Relaxed surfaces of PbAu3Cu4O12 (Im-3)

Miller indices refer to the conventional cell with roughly a = 7.5 Å. A slab's termination, or an adsorbate's site, needn't be the most stable one. Unless it was free, the lattice is the bulk crystal's, which may come from another functional.

A (110) slab (12 Au, 16 Cu, 48 O and 4 Pb atoms), relaxed in r2SCAN with the first 32 atoms held:
80
Lattice="7.4895 0 0 0 10.5917 0 0 0 24.3519" pbc="T T F"
O 3.745 0.66 10.672
O 0 5.956 10.672
Cu 1.872 0 10.792
Cu 5.617 0 10.792
Au 0 2.648 10.792
Au 3.745 2.648 10.792
Cu 1.872 5.296 10.792
Cu 5.617 5.296 10.792
Au 0 7.944 10.792
Au 3.745 7.944 10.792
O 3.745 4.636 10.912
O 0 9.932 10.912
O 1.321 1.594 11.846
O 6.169 1.594 11.846
O 2.424 6.89 11.846
O 5.066 6.89 11.846
O 1.491 4.362 12.506
O 5.999 4.362 12.506
O 2.254 9.658 12.506
O 5.235 9.658 12.506
O 3.745 2.768 12.78
O 0 8.064 12.78
Pb 0 0 13.44
Au 3.745 0 13.44
Cu 1.872 2.648 13.44
Cu 5.617 2.648 13.44
Au 0 5.296 13.44
Pb 3.745 5.296 13.44
Cu 1.872 7.944 13.44
Cu 5.617 7.944 13.44
O 0 2.528 14.1
O 3.745 7.824 14.1
O 2.271 4.057 7.219
O 5.217 4.057 7.219
O 1.473 9.353 7.219
O 6.017 9.352 7.219
O 0 2.755 7.568
O 3.745 8.05 7.568
Au 3.745 5.095 8.017
Au 0 10.391 8.017
Cu 1.859 2.519 8.13
Cu 5.63 2.519 8.13
Cu 1.886 7.815 8.13
Cu 5.604 7.815 8.13
Pb 0 4.936 8.206
Pb 3.745 10.232 8.206
O 3.745 2.412 8.75
O 0 7.708 8.75
O 1.51 0.84 8.859
O 5.979 0.839 8.858
O 2.235 6.136 8.859
O 5.255 6.135 8.858
O 1.319 3.745 9.812
O 6.17 3.745 9.811
O 2.425 9.041 9.812
O 5.064 9.041 9.811
O 2.248 0.956 14.308
O 5.241 0.956 14.308
O 1.496 6.252 14.308
O 5.993 6.252 14.308
O 2.38 3.675 15.178
O 5.109 3.676 15.178
O 1.365 8.971 15.178
O 6.125 8.971 15.178
O 0 0.504 16.038
O 3.745 5.8 16.038
Au 3.745 2.564 16.139
Cu 1.799 5.228 16.11
Cu 5.69 5.228 16.11
Au 0 7.86 16.139
Cu 1.946 10.524 16.11
Cu 5.544 10.524 16.11
Au 0 2.474 16.178
Au 3.745 7.77 16.178
O 0 4.441 16.439
O 3.745 9.737 16.439
O 2.311 1.509 16.995
O 5.179 1.51 16.994
O 1.434 6.805 16.995
O 6.055 6.806 16.994

A (111) slab (18 Au, 24 Cu, 72 O and 6 Pb atoms, net moment 3.7 μB), relaxed in r2SCAN with the first 50 atoms held:
120
Lattice="10.5917 0 0 5.2959 9.1727 0 0 0 27.4902" pbc="T T F"
O 4.636 1.598 11.436
O 6.89 3.216 11.436
O 4.362 4.359 11.436
Au 2.648 1.529 11.534
Au 7.944 1.529 11.534
Au 5.296 6.115 11.534
Pb 10.592 6.115 11.534
O 11.252 1.459 11.632
O 6.23 7.872 11.632
O 14.294 9.014 11.632
O 12.186 4.116 12.073
O 8.064 5.734 12.073
O 11.526 8.495 12.073
Cu 5.296 3.058 12.615
Cu 10.592 3.058 12.615
Cu 7.944 7.644 12.615
Cu 13.24 7.644 12.615
O 2.528 0.381 13.157
O 8.998 1.999 13.157
O 4.362 6.793 13.157
O 9.932 4.656 13.598
O 12.186 6.273 13.598
O 9.658 7.416 13.598
Pb 0 0 13.696
Au 5.296 0 13.696
Au 2.648 4.586 13.696
Au 7.944 4.586 13.696
O 6.23 1.756 13.794
O 3.702 2.899 13.794
O 5.956 4.517 13.794
O 11.526 2.38 14.235
O 6.89 7.174 14.235
O 13.36 8.792 14.235
Cu 2.648 1.529 14.777
Cu 7.944 1.529 14.777
Cu 5.296 6.115 14.777
Cu 10.592 6.115 14.777
O 4.362 0.678 15.319
O 7.824 3.439 15.319
O 3.702 5.056 15.319
O 1.594 0.158 15.76
O 9.658 1.301 15.76
O 4.636 7.713 15.76
Pb 5.296 3.058 15.858
Au 10.592 3.058 15.858
Au 7.944 7.644 15.858
Au 13.24 7.644 15.858
O 11.526 4.814 15.956
O 8.998 5.957 15.956
O 11.252 7.575 15.956
Pb 0 0 7.329
O 11.76 2.24 7.736
O 6.652 7.041 7.736
O 13.363 9.064 7.736
Cu 7.87 1.55 8.48
Cu 2.703 1.583 8.48
Cu 5.315 6.041 8.48
O 4.469 1.166 8.745
O 7.347 3.288 8.745
O 4.071 4.719 8.745
Cu 10.592 6.115 8.721
O 1.581 0.07 9.2
O 9.74 1.334 9.2
Au 10.726 3.044 9.228
O 11.745 4.747 9.194
O 8.83 5.8 9.194
Au 7.865 7.534 9.228
O 4.566 7.768 9.2
O 11.2 7.799 9.194
Au 13.184 7.767 9.228
Pb 5.296 3.058 9.584
O 6.798 1.041 9.988
O 2.798 2.765 9.988
O 6.292 5.367 9.988
Cu 0 0 10.441
Cu 5.219 0.036 10.368
Cu 7.95 4.502 10.368
Cu 2.718 4.634 10.368
O 9.718 3.763 10.836
O 13.065 6.535 10.836
O 8.992 8.047 10.836
O 6.93 1.023 16.414
O 2.717 2.66 16.414
O 6.241 5.49 16.414
Cu 7.93 4.633 16.889
Cu 13.206 4.551 16.889
Cu 10.639 9.161 16.889
Cu 0 0 17.071
O 9.583 3.801 17.385
O 13.1 6.398 17.385
O 9.092 8.146 17.385
O 4.656 1.64 17.835
O 6.844 3.212 17.835
O 4.388 4.321 17.835
Au 2.692 1.523 18.062
Au 7.927 1.57 18.062
Au 5.269 6.08 18.062
O 11.305 1.436 18.277
Pb 10.592 6.115 18.269
O 6.183 7.837 18.277
O 14.287 9.072 18.277
O 12.129 3.98 18.67
O 7.974 5.851 18.67
O 11.672 8.514 18.67
Cu 10.617 2.97 19.088
Cu 5.296 3.058 19.083
Cu 7.855 7.666 19.088
Cu 13.303 7.709 19.088
O 2.809 0.332 19.687
O 8.9 2.267 19.687
O 4.179 6.574 19.687
Au 4.931 0.002 19.931
Au 8.124 4.27 19.931
O 10.063 4.491 19.942
Au 2.832 4.901 19.931
O 12.262 6.469 19.942
O 9.45 7.385 19.942
O 5.873 1.661 20.17
O 3.798 3.256 20.17
O 6.216 4.256 20.17

A (100) slab (12 Au, 16 Cu, 48 O and 4 Pb atoms, net moment 5.3 μB), relaxed in r2SCAN with the first 30 atoms held:
80
Lattice="7.4895 0 0 0 7.4895 0 0 0 28.0781" pbc="T T F"
O 1.321 0 11.125
O 6.169 0 11.125
Cu 1.872 1.872 11.506
Cu 5.617 1.872 11.506
Cu 1.872 5.617 11.506
Cu 5.617 5.617 11.506
O 2.424 3.745 11.888
O 5.066 3.745 11.888
O 0 2.254 12.058
O 0 5.235 12.058
Pb 0 0 13.379
Au 3.745 0 13.379
O 2.254 1.321 13.379
O 5.235 1.321 13.379
Au 0 3.745 13.379
Au 3.745 3.745 13.379
O 2.254 6.169 13.379
O 5.235 6.169 13.379
O 0 2.254 14.699
O 0 5.235 14.699
O 2.424 3.745 14.869
O 5.066 3.745 14.869
Cu 1.872 1.872 15.251
Cu 5.617 1.872 15.251
Cu 1.872 5.617 15.251
Cu 5.617 5.617 15.251
O 1.321 0 15.633
O 6.169 0 15.633
O 3.745 1.491 15.803
O 3.745 5.999 15.803
O 0.004 2.035 7.079
O 7.485 5.455 7.079
O 2.298 3.747 7.515
O 5.192 3.743 7.515
Cu 1.762 1.895 7.725
Cu 5.737 1.902 7.747
Cu 1.752 5.587 7.747
Cu 5.728 5.594 7.725
O 1.391 0 8.178
O 6.099 0 8.178
O 3.746 1.523 8.168
O 3.744 5.967 8.168
Pb 3.745 3.745 9.33
Au 3.745 0 9.508
Au 0 0 9.619
O 1.488 2.434 9.726
O 6.012 2.423 9.726
Au 0 3.745 9.736
O 1.477 5.066 9.726
O 6.001 5.056 9.726
O 3.747 1.497 10.853
O 3.742 5.993 10.853
Pb 3.745 3.745 17.019
Au 0 0 17.056
Au 3.745 0 17.118
O 1.488 2.434 17.281
O 6.016 2.413 17.34
Au 0 3.745 17.308
O 1.473 5.077 17.34
O 6.001 5.056 17.281
O 6.111 0.018 18.432
O 1.379 7.471 18.432
O 3.693 1.478 18.46
O 3.796 6.012 18.46
Cu 5.76 1.644 19.12
Cu 1.729 5.846 19.12
Cu 2.013 1.701 19.159
Cu 5.476 5.788 19.159
O 5.59 3.288 20.024
O 1.899 4.202 20.024
O 0.409 1.813 20.105
O 7.08 5.676 20.105
Au 0 3.745 20.344
Au 3.745 3.745 20.725
O 5.523 0.825 20.815
O 1.967 6.665 20.815
Au 3.745 0 20.893
O 2.917 1.861 20.874
O 4.572 5.628 20.874
Pb 0 0 21.597
